Relaxed surfaces of Pb3Ir4O14 (R-3m)

Miller indices refer to the conventional cell with roughly a = 7.2 Å, c = 17.7 Å. A slab's termination, or an adsorbate's site, needn't be the most stable one. Unless it was free, the lattice is the bulk crystal's, which may come from another functional.

A (10-11) slab (16 Ir, 56 O and 12 Pb atoms, net moment 3.9 μB), relaxed in r2SCAN with the first 36 atoms held:
84
Lattice="7.1474 0 0 -0.1006 12.4372 0 0 0 26.1967" pbc="T T F"
Ir 3.523 2.053 11.186
Ir 7.097 2.053 11.186
Pb 1.711 5.163 11.186
Ir 5.285 5.163 11.186
Ir 3.473 8.272 11.186
Ir 7.047 8.272 11.186
Ir 1.661 11.381 11.186
Pb 5.235 11.381 11.186
O 0.281 0.164 11.521
O 3.805 6.383 11.521
O 3.232 0.175 11.663
O 1.745 2.726 11.663
O 6.756 6.393 11.663
O 5.269 8.945 11.663
O 3.815 2.223 13.117
O 6.765 2.361 13.08
O 5.389 4.722 13.08
O 0.191 8.442 13.117
O 3.141 8.58 13.08
O 1.765 10.941 13.08
O 1.68 5.144 13.379
O 5.204 11.363 13.379
Pb 1.711 3.08 14.121
Ir 5.285 3.08 14.121
Pb 7.047 6.189 14.121
Ir 1.661 9.299 14.121
Pb 5.235 9.299 14.121
Pb 3.423 12.408 14.121
O 1.743 1.016 14.862
O 5.266 7.234 14.862
O 6.756 3.937 15.125
O 3.132 10.156 15.125
O 5.181 1.438 15.162
O 3.805 3.799 15.162
O 1.557 7.656 15.162
O 0.181 10.017 15.162
O 2.028 2.377 7.032
O 6.246 7.221 6.997
O 5.144 2.8 7.187
O 0.206 0.209 7.287
O 3.683 6.193 7.331
O 1.348 9.398 7.275
Pb 3.559 3.923 8.057
Pb 1.404 7.414 8.052
Ir 1.661 1.1 8.254
Pb 5.52 1.097 8.267
Ir 5.06 7.038 8.296
Pb 0.021 10.553 8.303
O 5.231 11.4 8.779
O 0.266 1.907 9.248
O 5.269 5.453 9.213
O 3.798 8.046 9.199
O 3.215 1.772 9.259
O 6.576 8.084 9.278
O 1.561 11.874 9.283
O 5.311 1.377 10.667
O 3.836 3.911 10.694
O 1.667 7.642 10.669
O 0.191 10.156 10.665
O 6.741 3.93 10.781
O 3.133 10.163 10.821
O 1.692 3.446 16.528
O 0.203 5.939 16.544
O 5.261 9.651 16.544
O 3.748 12.189 16.629
O 3.159 5.923 16.8
O 6.67 12.16 16.834
Ir 3.539 4.053 16.992
Ir 7.02 4.054 17.008
Ir -0.06 10.283 16.986
Pb 1.691 0.953 17.089
Ir 1.683 7.163 17.1
Pb 5.214 7.19 17.091
Ir 3.477 10.308 17.129
Ir 5.312 0.969 17.162
O 3.161 8.389 17.356
O 3.814 2.246 17.487
O 0.231 8.479 17.487
O 6.758 2.248 17.568
O 5.285 4.633 17.589
O 1.664 10.918 17.555
O 1.497 6.614 18.776
O 4.014 10.485 18.811
O 5.205 0.541 18.879

A (10-11) slab (8 Ir, 28 O and 6 Pb atoms, net moment 2.9 μB), relaxed in r2SCAN with the first 17 atoms held:
42
Lattice="7.1474 0 0 -3.5234 6.2186 0 0 0 24.7432" pbc="T T F"
Pb 1.812 1.027 10.622
Ir 5.386 1.027 10.622
Pb 3.624 4.136 10.622
O -1.743 5.181 11.364
O 3.915 1.884 11.626
O -0.281 1.745 11.663
O 1.967 5.603 11.663
O 1.846 1.381 13.08
O 3.333 3.932 13.08
O 0.382 3.943 13.222
Ir 0.05 2.053 13.557
Ir 3.624 2.053 13.557
Pb -1.711 5.163 13.557
Ir 1.862 5.163 13.557
O 6.866 0.164 13.892
O 3.915 0.175 14.035
O 5.402 2.726 14.035
O -0.337 1.802 7.172
O 1.89 5.623 7.172
O 4.011 1.828 7.362
Pb 1.831 3.098 7.606
Ir 0 0 7.737
Ir -1.708 3.034 7.767
O -0.296 4.338 7.751
Ir 0.142 6.209 7.767
O 1.817 0.626 8.202
O 3.975 4.329 8.202
O 6.898 0.145 9.637
O 3.887 0.269 9.639
O 5.306 2.704 9.639
O 1.862 3.08 9.783
O 0.4 2.374 15.423
O 1.755 4.701 15.423
O 3.341 2.218 15.494
O -1.577 5.084 15.841
Pb -1.613 2.992 16.484
Pb 0.226 6.148 16.484
Ir 1.891 3.063 16.624
O 5.207 1.131 17.433
O 1.843 1.503 17.458
O 0.418 3.922 17.508
O 3.225 3.874 17.458

A (0001) slab (8 Ir, 28 O and 6 Pb atoms, net moment 2.6 μB), relaxed in r2SCAN with the first 18 atoms held:
42
Lattice="7.1975 0 0 -3.5988 6.2333 0 0 0 24.6233" pbc="T T F"
O 0 4.156 9.927
Ir 0 0 10.631
Pb 3.599 0 10.631
Pb -1.799 3.117 10.631
Pb 1.799 3.117 10.631
O 3.599 2.078 11.335
O 0 1.705 11.598
O -2.122 5.381 11.598
O 2.122 5.381 11.598
O -1.366 3.367 13.025
O 1.366 3.367 13.025
O 0 5.733 13.025
Ir 0 2.078 13.539
Ir -1.799 5.194 13.539
Ir 1.799 5.194 13.539
O 1.366 0.789 14.052
O 5.831 0.789 14.052
O 3.599 4.655 14.052
O 0 1.56 7.278
O -2.248 5.453 7.278
O 2.248 5.453 7.278
Ir 1.747 1.009 7.792
Ir 5.451 1.009 7.792
Ir 3.599 4.216 7.792
O 3.599 0.491 8.244
O 2.224 2.871 8.244
O 4.973 2.871 8.244
O 1.506 0.87 9.696
O 5.691 0.87 9.696
O 3.599 4.494 9.696
O 0 2.464 15.475
O -1.465 5.001 15.475
O 1.465 5.001 15.475
O 3.599 2.078 15.793
Pb 1.788 1.032 16.399
Pb 5.409 1.032 16.399
Pb 3.599 4.168 16.399
Ir 0 4.156 16.556
O 0 0 17.248
O -1.464 3.311 17.424
O 1.464 3.311 17.424
O 0 5.845 17.424

A (10-14) slab (12 Ir, 42 O and 9 Pb atoms, net moment 1.5 μB), relaxed in r2SCAN with the first 28 atoms held:
63
Lattice="7.1975 0 0 0 10.1435 0 0 0 25.1259" pbc="T T F"
O 1.366 1.173 10.769
O 5.831 1.173 10.769
O 2.122 3.642 10.784
O 5.075 3.642 10.784
Pb 0 4.895 11.087
Ir 3.599 4.895 11.087
Ir 0 9.966 11.087
O 2.122 6.147 11.391
O 5.075 6.147 11.391
O 1.366 8.616 11.406
O 5.831 8.616 11.406
O 0 6.677 12.762
O 0 0.63 12.891
O 3.599 1.086 12.893
Pb 1.799 2.341 12.874
Pb 5.398 2.341 12.874
O 0 3.596 12.855
O 3.599 4.052 12.857
Ir 1.799 7.413 12.874
Ir 5.398 7.413 12.874
O 3.599 8.148 12.986
O 2.232 6.209 14.342
O 4.965 6.209 14.342
O 1.477 8.678 14.357
O 5.721 8.678 14.357
Ir 3.599 4.859 14.661
Ir 0 9.931 14.661
Pb 3.599 9.931 14.661
O 1.424 8.62 7.301
O 5.774 8.62 7.301
Pb 3.599 10.049 7.449
Ir 0 9.845 7.632
O 1.344 1.067 7.817
O 5.853 1.067 7.817
O 2.021 3.678 7.79
O 5.176 3.678 7.79
Ir 3.599 4.469 7.901
O 3.599 1.697 9.069
O 3.599 5.782 9.249
O 3.599 8.748 9.227
Ir 1.757 2.325 9.286
Ir 5.44 2.325 9.286
O 0 6.201 9.278
O 0 9.099 9.345
O 0 3.102 9.426
Pb 1.778 7.56 9.368
Pb 5.42 7.56 9.368
O 1.467 1.083 14.93
O 5.73 1.083 14.93
O 2.22 3.494 14.918
O 4.978 3.494 14.918
O 3.599 1.588 16.195
O 0 3.119 16.284
Pb 1.796 7.251 16.319
Pb 5.401 7.251 16.319
O 0 9.174 16.365
Ir 1.742 2.343 16.461
Ir 5.455 2.343 16.461
O 3.599 5.633 16.459
O 3.599 8.57 16.471
O 0 6.347 17.007
O 1.958 2.213 18.13
O 5.239 2.213 18.13

A (11-23) slab (16 Ir, 56 O and 12 Pb atoms, net moment 5.4 μB), relaxed in r2SCAN with the first 32 atoms held:
84
Lattice="7.1474 0 0 -3.5234 11.9281 0 0 0 26.625" pbc="T T F"
O 1.946 2.861 11.288
O -0.181 1.402 11.396
O 4.016 1.341 11.526
O -1.642 7.013 11.664
O 1.859 11.117 11.937
Ir 0.151 3.211 12.035
Ir 3.725 3.211 12.035
Pb -1.611 9.176 12.035
Ir 1.963 9.176 12.035
O 2.067 7.234 12.133
O -1.58 11.338 12.405
O 3.433 5.082 12.544
O 0.483 5.021 12.673
O 5.503 3.562 12.781
O 3.443 9.289 13.295
O 0.492 9.427 13.33
Pb -1.611 5.918 13.565
Ir 1.963 5.918 13.565
Pb 0.201 11.882 13.565
O 3.433 2.409 13.799
O 0.483 2.547 13.835
O -1.577 8.274 14.348
O 3.443 6.816 14.457
O 0.492 6.755 14.586
O 5.505 0.499 14.724
O 1.859 4.603 14.997
Ir 1.963 2.661 15.095
Pb 5.537 2.661 15.095
Ir 0.201 8.625 15.095
Ir 3.775 8.625 15.095
O 2.067 0.719 15.193
O 5.568 4.823 15.465
Pb 2.293 7.65 6.931
O -2.865 10.464 7.311
Pb -0.074 1.079 7.427
O -0.234 8.842 7.428
O -0.25 3.488 7.66
O 4.111 3.628 7.691
O 0.812 6.496 8.166
Ir -0.886 7.246 8.23
O 2.057 9.291 8.336
O 4.386 7.929 8.385
O 1.723 1.625 8.57
O 5.422 5.668 8.8
Ir 5.453 3.707 8.891
Pb 1.765 3.797 8.918
Ir 3.873 9.788 8.932
O 5.503 1.743 9.025
Ir 0.236 9.711 9.077
O 3.483 11.615 9.518
O 0.536 11.505 9.576
O -1.552 10.16 9.769
O -0.251 3.849 10.246
O 4.11 3.945 10.291
Ir 5.519 0.494 10.539
Pb 1.906 0.565 10.487
Pb 3.718 6.467 10.492
O 3.457 8.99 10.718
O 0.449 8.933 10.788
O -3.055 10.45 15.643
O -0.1 10.503 15.591
O 1.979 8.962 15.849
O 0.436 2.922 16.328
O 3.47 2.857 16.405
Pb 2.129 11.213 16.649
Ir -1.605 11.319 16.612
Pb 0.18 5.344 16.84
O -0.011 7.794 16.845
O 4.102 8.046 16.908
O 5.555 1.756 17.311
O 0.44 0.303 17.439
O 3.529 0.177 17.631
O -1.493 9.934 17.876
Ir 3.708 1.967 18.029
O 1.93 6.049 17.955
Ir 0.22 2.177 18.06
Pb 2.009 8.085 18.078
O -1.632 6.366 18.226
Ir -1.34 8.111 18.172
O 2.351 10.063 18.495
O -0.253 3.837 18.581
O 1.898 2.036 18.758
O 0.039 8.254 19.359
O 4.302 2.677 19.481
